Relaxed point defects in Na3Co10Fe2As36 (P-3)

Each is one defect in a periodic cell, named by the atoms that it adds and removes. Nearby atoms may have rearranged, and its site needn't be the most stable one. Unless it was free, the lattice is the bulk crystal's, which may come from another functional.

One interstitial H atom (As36Co10Fe2HNa3, net moment 1 μB), relaxed in r2SCAN with the lattice free:
52
Lattice="0 0 -7.1467 -5.8534 -10.1383 -7.1467 -5.8534 10.1383 -7.1468" pbc="T T T"
As -10.601 1.649 -19.066
Co -8.793 5.04 -17.85
As -8.768 2.704 -17.58
As -7.865 -3.273 -16.674
As -9.709 -0.157 -16.639
As -7.875 5.536 -15.741
Co -8.806 1.665 -15.468
As -9.703 -2.206 -15.197
As -6.979 -5.067 -14.259
As -6.752 -1.612 -14.259
As -7.957 3.504 -14.277
As -8.828 0.619 -13.367
As -6.757 7.284 -13.367
Fe -5.868 3.354 -13.16
Co -5.879 -6.791 -13.083
Co -8.795 -1.703 -13.083
As -8.733 -4.032 -12.786
As -4.979 -0.61 -12.786
Na -5.868 -3.405 -11.879
As -6.992 1.673 -11.902
As -6.762 5.167 -11.902
As -4.978 8.305 -11.92
As -6.76 -6.245 -10.976
As -7.881 -1.213 -10.976
Co -5.866 -0.023 -10.703
Co -2.945 5.044 -10.703
As -3.856 1.167 -10.433
As -4.98 6.19 -10.433
Na -5.868 3.354 -9.677
As -6.76 -8.356 -9.493
As -4.984 -5.201 -9.527
As -4.755 -1.742 -9.527
As -6.755 0.524 -8.594
As -2.975 4.001 -8.594
Fe -5.868 -3.405 -8.323
Co -2.937 1.654 -8.321
Co -5.862 6.743 -8.321
As -4.989 -7.326 -8.05
As -2.912 -0.684 -8.05
H -5.868 3.354 -7.5
As -3.873 -3.537 -7.112
Na -0.015 -0.026 -7.137
As -4.954 1.47 -7.13
As -4.694 5.087 -7.13
As -2.02 2.158 -6.221
Co -2.931 -1.722 -5.937
As -3.892 -5.573 -5.639
As -2.025 0.107 -4.773
As -3.851 3.221 -4.755
As -2.963 -2.758 -3.829
Co -0.015 -0.026 -3.557
As -1.135 -1.702 -2.346
